Monoclinic TaNi from first principles

This crystal was modelled from MoNi (P21/m; itself a constructed crystal) by replacing Mo by Ta.

We optimised the atoms and lattice with plane-wave PBEsol, keeping the symmetry. For comparison we relaxed it with the hybrid HSE06.

Computing times, on virtual CPUs of a shared AMD EPYC server
Method | k-points | One run
PBEsol | 15×9×8 | 43 s on 1 CPU
r2SCAN | 15×9×8 | 39 s on 1 CPU
HSE06 | 12×7×7 | 49 s on 4 CPUs
PBEsol+DMFT (w2dynamics) | 14×8×8 | not given
One run is the wall time to compute the 4-atom cell from scratch, at fixed geometry with those k-points, plus any analysis of its bands, orbitals and charges, which differs between methods. DMFT's k-points and times are for primitive cells, which can have fewer atoms, and one run covers its bands and all the iterations of its loop.

The properties listed below are for a state with no moment on Ni. The plasma energy is the unscreened one, from the bands' slopes on the Fermi surface, which was sampled on a fine grid of its own, and not on the k-mesh. It is not the plasmon's energy, which is shifted by transitions between bands. Among metals that have been measured, Drude fits to optical data mostly come within 10% of such values for simple and noble metals. They are up to about 40% lower for transition metals and their compounds, and lower still for strongly correlated ones. The mean over directions is a root mean square. Spin-orbit coupling can matter with Ta: in tests on metals with 5d elements, it lowered the plasma energy by 5% typically and 17% at most. The resistivity is only the part that phonons cause in a perfect, ordered crystal, by the Boltzmann equation with harmonic phonons and no thermal expansion. In tests, half of 74 compounds measured 1.1 to 2 times r2SCAN's value, or 1.2 to 2.1 times PBEsol's, in part from their defects. A quarter measured more, carbides often several times as much, and a few about a third less than was computed. Spin-orbit coupling is left out, and can matter with Ta: in tests with Ta, W, Re, Ir and Pt, leaving it out put the resistivity 4 to 36% low. With a mean free path under about 3 nm a real metal's resistivity begins to saturate. That is left out, and may be why PBEsol puts titanium's and vanadium's about 25% high. The mean over directions is the inverse of the mean conductivity, and is near a polycrystal's value. HSE06 tends to make a metal's bands too wide and its moments too large, so a GGA is often nearer to measurement.

The crystal is monoclinic, P21/m (No. 11), with a = 2.720 Å, b = 4.357 Å, c = 4.705 Å, β = 95.1°. Its sites are Ni 2e (0.497, 3/4, 0.170); Ta 2e (0.085, 1/4, 0.306).

Method | Formation energy (eV/atom) | Volume per atom (Å³) | Resistivity from phonons at 300 K (mean over directions), in μΩ cm | Drude plasma energy (mean over directions), in eV
PBEsol | −0.195 | 13.88 | 28.7 | 5.19
HSE06 | −0.109 | 14.06 | n/a | n/a

It has no band gap in PBEsol, and the states at the Fermi level are mainly Ta d and Ni d. It has none in HSE06 either. Dynamical mean-field theory (PBEsol+DMFT in w2dynamics; U = 8.5 eV and J = 0.93 eV on Ni d) describes the paramagnet at 600 K. Such results depend on U and J. The paramagnet is a Fermi liquid. It has a mass enhancement of 1.2 and no large unscreened d moment.

At 0 K, PBEsol finds no imaginary vibration in a supercell of 180 atoms.